Relaxed structures from a DFT study of WCl5 adsorbed on Si(100)-(2×1), with one Cl on each dimer atom

They can include metastable forms and reference structures, such as a clean host or a free molecule. Learned potentials proposed many of the starting structures, and made any amorphous part.

A slab (Cl13H16Si56W, net moment 1 μB), relaxed in r2SCAN+rVV10 with the first 32 atoms held:
86
Lattice="10.8715 0 0 0 10.8715 0 0 0 32" pbc="T T F"
H 0.805 0.805 5.004
H 6.24 0.804 5
H 1.913 1.913 5.004
H 7.35 1.914 5
H 3.523 3.523 5.004
H 8.958 3.522 5
H 4.63 4.63 5.004
H 10.068 4.632 5
H 0.804 6.24 5
H 6.241 6.241 5.004
H 7.348 7.348 5.004
H 1.914 7.35 5
H 3.522 8.958 5
H 8.959 8.959 5.004
H 4.632 10.068 5
H 10.066 10.066 5.004
Si 0 0 5.927
Si 5.436 0 5.927
Si 2.718 2.718 5.927
Si 8.154 2.718 5.927
Si 0 5.436 5.927
Si 5.436 5.436 5.927
Si 2.718 8.154 5.927
Si 8.154 8.154 5.927
Si 4.077 1.359 7.286
Si 9.513 1.359 7.286
Si 1.359 4.077 7.286
Si 6.795 4.077 7.286
Si 4.077 6.795 7.286
Si 9.513 6.795 7.286
Si 1.359 9.513 7.286
Si 6.795 9.513 7.286
Si 8.132 0.022 8.643
Si 5.458 2.696 8.643
Si 10.85 2.74 8.643
Si 8.176 5.414 8.643
Si 2.696 5.458 8.643
Si 0.022 8.132 8.643
Si 5.414 8.176 8.643
Si 2.74 10.85 8.643
Si 1.358 1.358 9.922
Si 4.077 4.077 9.921
Si 6.796 6.796 9.921
Si 9.513 9.513 9.923
Si 6.795 1.359 10.077
Si 9.513 4.077 10.077
Si 1.359 6.795 10.077
Si 4.077 9.513 10.077
Si 0 0 11.245
Si 2.717 2.717 11.242
Si 5.437 5.437 11.242
Si 8.154 8.154 11.245
Si 5.437 -0.001 11.474
Si 8.155 2.718 11.474
Si -0.001 5.437 11.474
Si 2.718 8.155 11.474
Si 9.578 1.292 12.726
Si 4.01 1.424 12.722
Si 1.424 4.01 12.722
Si 6.73 4.144 12.722
Si 4.144 6.73 12.722
Si 9.448 6.862 12.727
Si 6.862 9.448 12.727
Si 1.292 9.578 12.726
Si 2.215 0.504 13.938
Si 0.504 2.215 13.938
Si 4.933 3.221 13.932
Si 3.221 4.933 13.932
Si 7.65 5.939 13.938
Si 5.939 7.65 13.938
Si 10.369 8.657 13.944
Si 8.657 10.369 13.944
Cl 2.716 0.004 15.872
Cl 0.004 2.715 15.872
Cl 5.441 2.713 15.863
Cl 2.713 5.441 15.863
Cl 8.15 5.438 15.872
Cl 5.439 8.149 15.872
Cl 10.869 8.157 15.876
Cl 8.157 10.869 15.876
Cl 2.666 2.664 18.424
Cl 5.488 5.486 18.423
Cl 5.714 2.438 19.437
W 4.078 4.074 19.416
Cl 2.442 5.711 19.442
Cl 4.08 4.072 21.652

A slab (Cl13H16Si56W, net moment 1 μB), relaxed in r2SCAN+rVV10 with the first 32 atoms held:
86
Lattice="10.8715 0 0 0 10.8715 0 0 0 32" pbc="T T F"
H 0.805 0.805 5.004
H 6.24 0.804 5
H 1.913 1.913 5.004
H 7.35 1.914 5
H 3.523 3.523 5.004
H 8.958 3.522 5
H 4.63 4.63 5.004
H 10.068 4.632 5
H 0.804 6.24 5
H 6.241 6.241 5.004
H 7.348 7.348 5.004
H 1.914 7.35 5
H 3.522 8.958 5
H 8.959 8.959 5.004
H 4.632 10.068 5
H 10.066 10.066 5.004
Si 0 0 5.927
Si 5.436 0 5.927
Si 2.718 2.718 5.927
Si 8.154 2.718 5.927
Si 0 5.436 5.927
Si 5.436 5.436 5.927
Si 2.718 8.154 5.927
Si 8.154 8.154 5.927
Si 4.077 1.359 7.286
Si 9.513 1.359 7.286
Si 1.359 4.077 7.286
Si 6.795 4.077 7.286
Si 4.077 6.795 7.286
Si 9.513 6.795 7.286
Si 1.359 9.513 7.286
Si 6.795 9.513 7.286
Si 8.132 0.022 8.643
Si 5.457 2.696 8.643
Si 10.85 2.74 8.642
Si 8.176 5.414 8.643
Si 2.696 5.457 8.642
Si 0.022 8.132 8.643
Si 5.415 8.176 8.643
Si 2.74 10.85 8.643
Si 1.36 1.361 9.922
Si 4.076 4.076 9.922
Si 6.795 6.795 9.922
Si 9.513 9.513 9.922
Si 6.795 1.358 10.077
Si 9.513 4.077 10.077
Si 1.36 6.795 10.077
Si 4.078 9.513 10.077
Si 0 0.002 11.242
Si 2.719 2.718 11.246
Si 5.434 5.436 11.242
Si 8.154 8.154 11.245
Si 5.436 0.001 11.476
Si 8.154 2.717 11.473
Si 0.002 5.435 11.473
Si 2.719 8.154 11.473
Si 9.579 1.294 12.725
Si 4.011 1.425 12.729
Si 1.425 4.011 12.727
Si 6.727 4.141 12.72
Si 4.142 6.729 12.725
Si 9.449 6.859 12.723
Si 6.861 9.447 12.726
Si 1.295 9.581 12.72
Si 2.214 0.503 13.942
Si 0.503 2.214 13.94
Si 4.933 3.222 13.942
Si 3.222 4.933 13.94
Si 7.65 5.936 13.931
Si 5.941 7.648 13.937
Si 10.372 8.657 13.931
Si 8.66 10.367 13.937
Cl 2.706 0.003 15.876
Cl 0.001 2.712 15.873
Cl 5.433 2.73 15.876
Cl 2.724 5.435 15.873
Cl 8.135 5.417 15.864
Cl 5.444 8.138 15.875
Cl 0.019 8.172 15.864
Cl 8.169 10.864 15.875
Cl 0.042 5.386 18.34
Cl 8.136 8.174 18.449
W 9.538 6.767 19.443
Cl 7.931 5.106 19.46
Cl 0.334 8.367 19.459
Cl 9.655 6.65 21.672

A slab (Cl13H16Si56W, net moment 1 μB), relaxed in r2SCAN+rVV10 with the first 32 atoms held:
86
Lattice="10.8715 0 0 0 10.8715 0 0 0 32" pbc="T T F"
H 0.805 0.805 5.004
H 6.24 0.804 5
H 1.913 1.913 5.004
H 7.35 1.914 5
H 3.523 3.523 5.004
H 8.958 3.522 5
H 4.63 4.63 5.004
H 10.068 4.632 5
H 0.804 6.24 5
H 6.241 6.241 5.004
H 7.348 7.348 5.004
H 1.914 7.35 5
H 3.522 8.958 5
H 8.959 8.959 5.004
H 4.632 10.068 5
H 10.066 10.066 5.004
Si 0 0 5.927
Si 5.436 0 5.927
Si 2.718 2.718 5.927
Si 8.154 2.718 5.927
Si 0 5.436 5.927
Si 5.436 5.436 5.927
Si 2.718 8.154 5.927
Si 8.154 8.154 5.927
Si 4.077 1.359 7.286
Si 9.513 1.359 7.286
Si 1.359 4.077 7.286
Si 6.795 4.077 7.286
Si 4.077 6.795 7.286
Si 9.513 6.795 7.286
Si 1.359 9.513 7.286
Si 6.795 9.513 7.286
Si 8.132 0.022 8.642
Si 5.458 2.696 8.642
Si 10.85 2.74 8.643
Si 8.176 5.414 8.643
Si 2.696 5.458 8.642
Si 0.022 8.132 8.642
Si 5.415 8.175 8.643
Si 2.739 10.85 8.643
Si 1.359 1.36 9.923
Si 4.077 4.077 9.921
Si 6.795 6.794 9.923
Si 9.513 9.513 9.921
Si 6.795 1.359 10.076
Si 9.513 4.077 10.078
Si 1.359 6.795 10.076
Si 4.077 9.513 10.077
Si 10.87 0 11.244
Si 2.718 2.719 11.244
Si 5.436 5.434 11.244
Si 8.156 8.153 11.244
Si 5.436 0 11.472
Si 8.153 2.717 11.474
Si 0.001 5.436 11.474
Si 2.718 8.153 11.472
Si 9.577 1.293 12.726
Si 4.012 1.425 12.723
Si 1.425 4.013 12.726
Si 6.729 4.141 12.726
Si 4.142 6.728 12.722
Si 9.449 6.86 12.726
Si 6.862 9.448 12.722
Si 1.293 9.577 12.723
Si 2.212 0.506 13.931
Si 0.502 2.216 13.937
Si 4.932 3.22 13.939
Si 3.223 4.933 13.939
Si 7.652 5.938 13.937
Si 5.942 7.648 13.929
Si 10.369 8.658 13.939
Si 8.657 10.367 13.939
Cl 2.696 0.021 15.871
Cl 0.012 2.706 15.874
Cl 5.421 2.72 15.876
Cl 2.734 5.432 15.876
Cl 8.14 5.45 15.876
Cl 5.456 8.133 15.868
Cl 10.869 8.169 15.876
Cl 8.157 10.855 15.876
Cl 2.75 8.159 18.372
Cl 5.425 10.841 18.374
Cl 2.46 0.254 19.53
Cl 5.729 7.864 19.498
W 4.094 9.493 19.563
Cl 4.097 9.473 21.787

A slab (Cl13H16Si56W, net moment 1 μB), relaxed in r2SCAN+rVV10 with the first 32 atoms held:
86
Lattice="10.8715 0 0 0 10.8715 0 0 0 32" pbc="T T F"
H 0.805 0.805 5.004
H 6.24 0.804 5
H 1.913 1.913 5.004
H 7.35 1.914 5
H 3.523 3.523 5.004
H 8.958 3.522 5
H 4.63 4.63 5.004
H 10.068 4.632 5
H 0.804 6.24 5
H 6.241 6.241 5.004
H 7.348 7.348 5.004
H 1.914 7.35 5
H 3.522 8.958 5
H 8.959 8.959 5.004
H 4.632 10.068 5
H 10.066 10.066 5.004
Si 0 0 5.927
Si 5.436 0 5.927
Si 2.718 2.718 5.927
Si 8.154 2.718 5.927
Si 0 5.436 5.927
Si 5.436 5.436 5.927
Si 2.718 8.154 5.927
Si 8.154 8.154 5.927
Si 4.077 1.359 7.286
Si 9.513 1.359 7.286
Si 1.359 4.077 7.286
Si 6.795 4.077 7.286
Si 4.077 6.795 7.286
Si 9.513 6.795 7.286
Si 1.359 9.513 7.286
Si 6.795 9.513 7.286
Si 8.132 0.022 8.644
Si 5.458 2.696 8.642
Si 10.85 2.74 8.644
Si 8.176 5.414 8.641
Si 2.696 5.458 8.643
Si 0.021 8.133 8.643
Si 5.414 8.176 8.643
Si 2.74 10.85 8.641
Si 1.359 1.356 9.922
Si 4.079 4.076 9.921
Si 6.799 6.796 9.92
Si 9.513 9.512 9.925
Si 6.794 1.359 10.079
Si 9.51 4.077 10.077
Si 1.358 6.797 10.076
Si 4.077 9.516 10.077
Si 2.719 2.715 11.241
Si 5.442 5.434 11.239
Si 8.154 8.154 11.248
Si 0.002 10.87 11.247
Si 5.436 0.001 11.478
Si 8.152 2.719 11.476
Si 10.867 5.439 11.471
Si 2.716 8.159 11.471
Si 9.577 1.292 12.724
Si 4.011 1.426 12.73
Si 1.42 4.01 12.711
Si 6.729 4.144 12.73
Si 4.148 6.734 12.708
Si 9.447 6.862 12.73
Si 6.86 9.447 12.729
Si 1.293 9.578 12.733
Si 2.21 0.509 13.942
Si 0.5 2.219 13.933
Si 4.924 3.231 13.94
Si 3.216 4.942 13.907
Si 7.651 5.94 13.946
Si 5.937 7.648 13.94
Si 10.369 8.656 13.95
Si 8.658 10.368 13.942
Cl 2.69 5.493 15.819
Cl 2.698 0.028 15.887
Cl 8.154 0.003 15.873
Cl 10.868 2.732 15.862
Cl 5.394 2.76 15.89
Cl 8.151 5.446 15.879
Cl 5.425 8.14 15.873
Cl 10.862 8.153 15.883
Cl 0.073 5.226 18.414
Cl 2.47 3.045 18.535
Cl 2.698 6.947 19.011
W 2.007 4.911 19.648
Cl 3.925 4.691 20.911
Cl 0.781 4.862 21.515

A slab (Cl13H16Si56W, net moment 1 μB), relaxed in r2SCAN+rVV10 with the first 32 atoms held:
86
Lattice="10.8715 0 0 0 10.8715 0 0 0 32" pbc="T T F"
H 0.805 0.805 5.004
H 6.24 0.804 5
H 1.913 1.913 5.004
H 7.35 1.914 5
H 3.523 3.523 5.004
H 8.958 3.522 5
H 4.63 4.63 5.004
H 10.068 4.632 5
H 0.804 6.24 5
H 6.241 6.241 5.004
H 7.348 7.348 5.004
H 1.914 7.35 5
H 3.522 8.958 5
H 8.959 8.959 5.004
H 4.632 10.068 5
H 10.066 10.066 5.004
Si 0 0 5.927
Si 5.436 0 5.927
Si 2.718 2.718 5.927
Si 8.154 2.718 5.927
Si 0 5.436 5.927
Si 5.436 5.436 5.927
Si 2.718 8.154 5.927
Si 8.154 8.154 5.927
Si 4.077 1.359 7.286
Si 9.513 1.359 7.286
Si 1.359 4.077 7.286
Si 6.795 4.077 7.286
Si 4.077 6.795 7.286
Si 9.513 6.795 7.286
Si 1.359 9.513 7.286
Si 6.795 9.513 7.286
Si 8.132 0.022 8.643
Si 5.458 2.697 8.642
Si 10.85 2.74 8.643
Si 8.175 5.414 8.642
Si 2.696 5.458 8.643
Si 0.022 8.132 8.643
Si 5.414 8.175 8.643
Si 2.74 10.85 8.643
Si 1.359 1.359 9.922
Si 4.078 4.078 9.922
Si 6.794 6.794 9.922
Si 9.513 9.513 9.922
Si 6.795 1.36 10.077
Si 9.513 4.077 10.077
Si 1.36 6.796 10.077
Si 4.076 9.512 10.077
Si 0 0 11.245
Si 2.72 2.718 11.242
Si 5.436 5.436 11.246
Si 8.154 8.152 11.242
Si 5.435 0 11.473
Si 8.153 2.72 11.473
Si 0 5.437 11.473
Si 2.719 8.153 11.476
Si 9.577 1.295 12.723
Si 4.012 1.425 12.725
Si 1.427 4.013 12.72
Si 6.729 4.143 12.727
Si 4.143 6.73 12.729
Si 9.447 6.86 12.725
Si 6.859 9.445 12.72
Si 1.294 9.578 12.726
Si 2.214 0.506 13.937
Si 0.504 2.218 13.931
Si 4.932 3.221 13.94
Si 3.221 4.932 13.941
Si 7.651 5.94 13.94
Si 5.94 7.652 13.942
Si 10.366 8.659 13.937
Si 8.655 10.368 13.931
Cl 2.711 0.016 15.875
Cl 0.018 2.737 15.863
Cl 5.429 2.719 15.873
Cl 2.721 5.424 15.876
Cl 8.153 5.442 15.873
Cl 5.448 8.151 15.876
Cl 10.856 8.162 15.875
Cl 8.136 10.854 15.864
Cl 8.106 2.768 18.34
Cl 0.024 10.855 18.455
W 9.486 1.391 19.439
Cl 0.218 3.055 19.459
Cl 7.824 10.655 19.456
Cl 9.375 1.5 21.669

A slab (Cl13H16Si56W, net moment 1 μB), relaxed in r2SCAN+rVV10 with the first 32 atoms held:
86
Lattice="10.8715 0 0 0 10.8715 0 0 0 32" pbc="T T F"
H 0.8 0.8 5
H 6.24 0.8 5
H 1.91 1.91 5
H 7.35 1.91 5
H 3.52 3.52 5
H 8.96 3.52 5
H 4.63 4.63 5
H 10.07 4.63 5
H 0.8 6.24 5
H 6.24 6.24 5
H 1.91 7.35 5
H 7.35 7.35 5
H 3.52 8.96 5
H 8.96 8.96 5
H 4.63 10.07 5
H 10.07 10.07 5
Si 0 0 5.93
Si 5.44 0 5.93
Si 2.72 2.72 5.93
Si 8.15 2.72 5.93
Si 0 5.44 5.93
Si 5.44 5.44 5.93
Si 2.72 8.15 5.93
Si 8.15 8.15 5.93
Si 4.08 1.36 7.29
Si 9.51 1.36 7.29
Si 1.36 4.08 7.29
Si 6.8 4.08 7.29
Si 4.08 6.8 7.29
Si 9.51 6.8 7.29
Si 1.36 9.51 7.29
Si 6.8 9.51 7.29
Si 8.134 0.021 8.649
Si 5.461 2.698 8.645
Si 10.85 2.741 8.645
Si 8.179 5.416 8.646
Si 2.699 5.461 8.646
Si 0.02 8.135 8.648
Si 5.417 8.179 8.649
Si 2.741 10.85 8.643
Si 1.359 1.357 9.922
Si 4.08 4.078 9.923
Si 6.8 6.797 9.925
Si 9.514 9.515 9.933
Si 6.796 1.36 10.082
Si 9.513 4.078 10.081
Si 1.359 6.797 10.08
Si 4.078 9.517 10.081
Si 2.72 2.715 11.24
Si 5.442 5.436 11.242
Si 0.003 0.003 11.254
Si 8.155 8.155 11.254
Si 5.438 0.002 11.481
Si 8.155 2.72 11.48
Si 10.869 5.439 11.476
Si 2.718 8.159 11.475
Si 9.579 1.296 12.734
Si 4.011 1.428 12.728
Si 1.422 4.008 12.713
Si 6.73 4.146 12.73
Si 4.149 6.734 12.714
Si 9.448 6.861 12.736
Si 6.859 9.447 12.735
Si 1.296 9.579 12.736
Si 2.217 0.508 13.945
Si 0.507 2.22 13.943
Si 4.928 3.228 13.94
Si 3.217 4.939 13.911
Si 7.649 5.94 13.95
Si 5.936 7.649 13.948
Si 10.369 8.659 13.95
Si 8.657 10.37 13.946
Cl 2.667 5.498 15.815
Cl 2.713 0.024 15.886
Cl 0.028 2.725 15.882
Cl 5.423 2.731 15.875
Cl 8.142 5.44 15.883
Cl 5.423 8.132 15.881
Cl 10.861 8.172 15.889
Cl 8.16 10.87 15.88
Cl 2.927 3.09 18.548
Cl 5.359 5.235 18.52
Cl 2.74 7.025 18.946
W 3.352 4.982 19.637
Cl 1.356 4.811 20.786
Cl 4.458 4.93 21.578
